Relaxed structures: P213 FeSi(100) on P-3m1 Hf2N2S(0001)

3 cells of FeSi(100) on 5 of Hf2N2S(0001), with [011] along [1-100]; the film is strained by −0.6% and −4.3% in the plane and +2.2% along its normal. The learned potential PET-MAD placed the film on the substrate, for up to three pairs of terminations. DFT then relaxed up to 6 Å on each side of the interface, with the rest of the substrate held and the rest of the film rigid, and the same atoms of each slab alone.

The interface (66 Fe, 40 Hf, 40 N, 20 S and 66 Si atoms), relaxed in r2SCAN+rVV10:
232
Lattice="0 6.1848 0 -8.927 -3.0924 0 0 0 64" pbc="T T F"
N -5.357 -1.029 7.497
N -7.142 2.063 7.497
N -3.571 2.063 7.497
N -0.001 2.063 7.497
N -1.786 5.155 7.497
Hf -7.142 -2.061 8.029
Hf -5.357 1.032 8.029
Hf -1.786 1.032 8.029
Hf -3.571 4.124 8.029
Hf -0.001 4.124 8.029
S -8.926 -3.09 9.924
S -7.14 0.003 9.924
S -3.57 0.003 9.924
S -5.355 3.095 9.924
S -1.784 3.095 9.924
Hf -5.357 -1.031 11.809
Hf -7.143 2.062 11.809
Hf -3.572 2.062 11.809
Hf -0.001 2.062 11.809
Hf -1.787 5.154 11.809
N -7.142 -2.062 12.259
N -5.356 1.031 12.259
N -1.785 1.031 12.259
N -3.571 4.123 12.259
N 0 4.123 12.259
N -5.356 -1.031 13.979
N -7.142 2.062 13.979
N -3.571 2.062 13.979
N 0 2.062 13.979
N -1.785 5.154 13.979
Hf -7.142 -2.062 14.424
Hf -5.356 1.031 14.424
Hf -1.785 1.031 14.424
Hf -3.571 4.123 14.424
Hf 0 4.123 14.424
S -7.142 0 16.316
S -3.571 0 16.316
S 0 0 16.316
S -5.356 3.092 16.316
S -1.785 3.092 16.316
Hf -5.356 -1.031 18.208
Hf -7.142 2.062 18.208
Hf -3.571 2.062 18.208
Hf 0 2.062 18.208
Hf -1.785 5.154 18.208
N -7.142 -2.062 18.653
N -5.356 1.031 18.653
N -1.785 1.031 18.653
N -3.571 4.123 18.653
N 0 4.123 18.653
N -5.356 -1.031 20.373
N -7.142 2.062 20.373
N -3.571 2.062 20.373
N 0 2.062 20.373
N -1.785 5.154 20.373
Hf -7.142 -2.062 20.817
Hf -5.356 1.031 20.817
Hf -1.785 1.031 20.817
Hf -3.571 4.123 20.817
Hf 0 4.123 20.817
S -7.142 0 22.709
S -3.571 0 22.709
S 0 0 22.709
S -5.356 3.092 22.709
S -1.785 3.092 22.709
Hf -5.356 -1.031 24.602
Hf -7.142 2.062 24.602
Hf -3.571 2.062 24.602
Hf 0 2.062 24.602
Hf -1.785 5.154 24.602
N -7.142 -2.062 25.046
N -5.356 1.031 25.046
N -1.785 1.031 25.046
N -3.571 4.123 25.046
N 0 4.123 25.046
N -8.926 -1.043 26.762
N -5.342 -1.022 26.771
N -7.137 2.06 26.757
N -3.584 2.063 26.769
N -1.796 5.155 26.767
Hf -7.127 -2.066 27.209
Hf -5.36 1.039 27.222
Hf -1.796 1.033 27.205
Hf -3.576 4.122 27.222
Hf -0.001 4.111 27.194
S -7.107 0.015 29.056
S -8.905 3.048 29.053
S -1.825 3.089 29.051
S -3.532 0.052 29.183
S -5.42 3.142 29.166
Hf -8.9 -1.037 30.653
Hf -7.213 2.002 30.941
Hf -1.81 5.174 30.944
Hf -3.502 1.982 31.202
N -5.463 1.006 31.332
Hf -5.314 -1.077 31.372
N -3.528 4.022 31.392
N -0.09 4.014 31.408
N -1.532 1.048 31.506
N -7.287 -2.097 31.675
Fe -0.036 1.229 33.098
Si -0.697 3.539 33.106
Fe -5.767 1.263 33.191
Fe -2.889 4.343 33.241
Si -6.745 3.427 33.307
Si -3.715 0.286 33.49
Si -1.43 -0.254 34.027
Si -7.42 -0.15 34.071
Si -4.447 2.888 34.073
Fe -5.302 -1.191 34.214
Fe -2.276 1.957 34.201
Fe -8.217 1.935 34.257
Fe -7.393 -1.994 35.403
Si -3.471 -1.175 35.535
Fe -4.398 1.086 35.498
Si -0.5 1.944 35.502
Fe -1.404 4.162 35.452
Si -6.444 1.942 35.55
Si -2.887 2.519 36.345
Si -5.887 -0.576 36.361
Fe -2.08 0.394 36.449
Si -8.855 2.523 36.352
Fe -8.033 0.398 36.452
Fe -5.068 3.496 36.454
Fe -8.863 -1.839 37.664
Fe -5.889 1.252 37.688
Fe -2.911 4.339 37.677
Si -3.847 0.384 37.781
Si -6.829 3.479 37.781
Si -0.872 3.476 37.777
Si -7.386 -0.184 38.582
Si -1.434 -0.184 38.582
Si -4.41 2.908 38.582
Fe -5.231 -1.163 38.681
Fe -8.206 1.93 38.681
Fe -2.255 1.93 38.681
Fe -7.385 -2.007 39.914
Fe -4.409 1.086 39.914
Fe -1.434 4.178 39.914
Si -3.476 -1.142 40.034
Si -6.452 1.951 40.034
Si -0.501 1.951 40.034
Si -5.888 -0.573 40.831
Si -8.863 2.52 40.831
Si -2.912 2.52 40.831
Fe -8.042 0.407 40.93
Fe -2.091 0.407 40.93
Fe -5.066 3.5 40.93
Fe -8.863 -1.844 42.162
Fe -5.887 1.249 42.162
Fe -2.912 4.341 42.162
Si -3.844 0.382 42.284
Si -6.819 3.475 42.284
Si -0.868 3.475 42.284
Si -7.386 -0.184 43.079
Si -1.434 -0.184 43.079
Si -4.41 2.908 43.079
Fe -5.231 -1.163 43.178
Fe -8.206 1.93 43.178
Fe -2.255 1.93 43.178
Fe -7.385 -2.007 44.411
Fe -4.409 1.086 44.411
Fe -1.434 4.178 44.411
Si -3.476 -1.142 44.531
Si -6.452 1.951 44.531
Si -0.501 1.951 44.531
Si -5.888 -0.573 45.328
Si -8.863 2.52 45.328
Si -2.912 2.52 45.328
Fe -8.042 0.407 45.427
Fe -2.091 0.407 45.427
Fe -5.066 3.5 45.427
Fe -8.863 -1.844 46.659
Fe -5.887 1.249 46.659
Fe -2.912 4.341 46.659
Si -3.844 0.382 46.781
Si -6.819 3.475 46.781
Si -0.868 3.475 46.781
Si -7.386 -0.184 47.576
Si -1.434 -0.184 47.576
Si -4.41 2.908 47.576
Fe -5.231 -1.163 47.675
Fe -8.206 1.93 47.675
Fe -2.255 1.93 47.675
Fe -7.385 -2.007 48.908
Fe -4.409 1.086 48.908
Fe -1.434 4.178 48.908
Si -3.476 -1.142 49.028
Si -6.452 1.951 49.028
Si -0.501 1.951 49.028
Si -5.888 -0.573 49.825
Si -8.863 2.52 49.825
Si -2.912 2.52 49.825
Fe -8.042 0.407 49.924
Fe -2.091 0.407 49.924
Fe -5.066 3.5 49.924
Fe -8.863 -1.844 51.156
Fe -5.887 1.249 51.156
Fe -2.912 4.341 51.156
Si -3.844 0.382 51.278
Si -6.819 3.475 51.278
Si -0.868 3.475 51.278
Si -7.382 -0.187 52.066
Si -1.431 -0.187 52.066
Si -4.407 2.905 52.066
Fe -5.234 -1.162 52.163
Fe -8.21 1.93 52.163
Fe -2.259 1.93 52.163
Fe -7.377 -2.016 53.388
Fe -4.401 1.077 53.388
Fe -1.425 4.169 53.388
Si -3.468 -1.152 53.492
Si -6.443 1.94 53.492
Si -0.492 1.94 53.492
Si -5.876 -0.583 54.335
Si -8.852 2.509 54.335
Si -2.901 2.509 54.335
Fe -8.03 0.385 54.367
Fe -2.079 0.385 54.367
Fe -5.054 3.478 54.367
Fe -8.858 -1.8 55.603
Fe -5.883 1.293 55.603
Fe -2.907 4.385 55.603
Si -3.825 0.393 55.843
Si -6.801 3.486 55.843
Si -0.85 3.486 55.843
Fe -5.258 -1.202 56.497
Si -7.348 -0.232 56.538
Si -1.397 -0.232 56.538
Fe -8.233 1.891 56.497
Fe -2.282 1.891 56.497
Si -4.372 2.86 56.538

The strained slab of P213 FeSi(100) alone (66 Fe and 66 Si atoms), relaxed in r2SCAN+rVV10:
132
Lattice="0 6.1848 0 -8.927 -3.0924 0 0 0 38.4" pbc="T T F"
Fe -8.858 -1.813 7.611
Si -3.813 0.318 7.566
Fe -5.882 1.279 7.611
Si -6.788 3.411 7.566
Si -0.837 3.411 7.566
Fe -2.907 4.372 7.611
Si -7.432 -0.198 8.306
Si -1.481 -0.198 8.306
Si -4.457 2.895 8.306
Fe -5.296 -1.173 8.511
Fe -8.272 1.919 8.511
Fe -2.32 1.919 8.511
Fe -7.381 -2.02 9.742
Fe -4.405 1.073 9.742
Fe -1.43 4.165 9.742
Si -3.487 -1.153 9.797
Si -6.463 1.94 9.797
Si -0.511 1.94 9.797
Si -5.886 -0.577 10.634
Si -8.862 2.515 10.634
Si -2.91 2.515 10.634
Fe -8.048 0.394 10.729
Fe -2.097 0.394 10.729
Fe -5.072 3.486 10.729
Fe -8.88 -1.847 11.957
Fe -5.904 1.246 11.957
Fe -2.928 4.338 11.957
Si -3.863 0.376 12.056
Si -6.839 3.469 12.056
Si -0.888 3.469 12.056
Si -7.401 -0.192 12.861
Si -1.449 -0.192 12.861
Si -4.425 2.9 12.861
Fe -5.246 -1.171 12.96
Fe -8.221 1.921 12.96
Fe -2.27 1.921 12.96
Fe -7.4 -2.015 14.193
Fe -4.425 1.077 14.193
Fe -1.449 4.17 14.193
Si -3.491 -1.15 14.313
Si -6.467 1.942 14.313
Si -0.516 1.942 14.313
Si -5.903 -0.581 15.111
Si -8.878 2.511 15.111
Si -2.927 2.511 15.111
Fe -8.057 0.399 15.209
Fe -2.106 0.399 15.209
Fe -5.081 3.491 15.209
Fe -8.878 -1.852 16.441
Fe -5.902 1.24 16.441
Fe -2.927 4.333 16.441
Si -3.859 0.374 16.563
Si -6.835 3.466 16.563
Si -0.883 3.466 16.563
Si -7.401 -0.192 17.358
Si -1.449 -0.192 17.358
Si -4.425 2.9 17.358
Fe -5.246 -1.171 17.457
Fe -8.221 1.921 17.457
Fe -2.27 1.921 17.457
Fe -7.4 -2.015 18.69
Fe -4.425 1.077 18.69
Fe -1.449 4.17 18.69
Si -3.491 -1.15 18.81
Si -6.467 1.942 18.81
Si -0.516 1.942 18.81
Si -5.903 -0.581 19.608
Si -8.878 2.511 19.608
Si -2.927 2.511 19.608
Fe -8.057 0.399 19.706
Fe -2.106 0.399 19.706
Fe -5.081 3.491 19.706
Fe -8.878 -1.852 20.938
Fe -5.902 1.24 20.938
Fe -2.927 4.333 20.938
Si -3.859 0.374 21.06
Si -6.835 3.466 21.06
Si -0.883 3.466 21.06
Si -7.401 -0.192 21.855
Si -1.449 -0.192 21.855
Si -4.425 2.9 21.855
Fe -5.246 -1.171 21.954
Fe -8.221 1.921 21.954
Fe -2.27 1.921 21.954
Fe -7.4 -2.015 23.187
Fe -4.425 1.077 23.187
Fe -1.449 4.17 23.187
Si -3.491 -1.15 23.307
Si -6.467 1.942 23.307
Si -0.516 1.942 23.307
Si -5.903 -0.581 24.105
Si -8.878 2.511 24.105
Si -2.927 2.511 24.105
Fe -8.057 0.399 24.203
Fe -2.106 0.399 24.203
Fe -5.081 3.491 24.203
Fe -8.878 -1.852 25.435
Fe -5.902 1.24 25.435
Fe -2.927 4.333 25.435
Si -3.859 0.374 25.557
Si -6.835 3.466 25.557
Si -0.883 3.466 25.557
Si -7.398 -0.196 26.345
Si -1.446 -0.196 26.345
Si -4.422 2.897 26.345
Fe -5.25 -1.171 26.442
Fe -8.225 1.922 26.442
Fe -2.274 1.922 26.442
Fe -7.392 -2.024 27.667
Fe -4.416 1.068 27.667
Fe -1.44 4.16 27.667
Si -3.483 -1.161 27.771
Si -6.458 1.932 27.771
Si -0.507 1.932 27.771
Si -5.891 -0.592 28.614
Fe -8.045 0.377 28.646
Fe -2.094 0.377 28.646
Si -8.867 2.501 28.614
Si -2.916 2.501 28.614
Fe -5.07 3.469 28.646
Fe -8.873 -1.808 29.882
Fe -5.898 1.284 29.882
Fe -2.922 4.377 29.882
Si -3.841 0.385 30.122
Si -6.816 3.477 30.122
Si -0.865 3.477 30.122
Fe -5.273 -1.21 30.776
Si -7.363 -0.241 30.817
Si -1.412 -0.241 30.817
Fe -8.248 1.882 30.776
Fe -2.297 1.882 30.776
Si -4.387 2.852 30.817
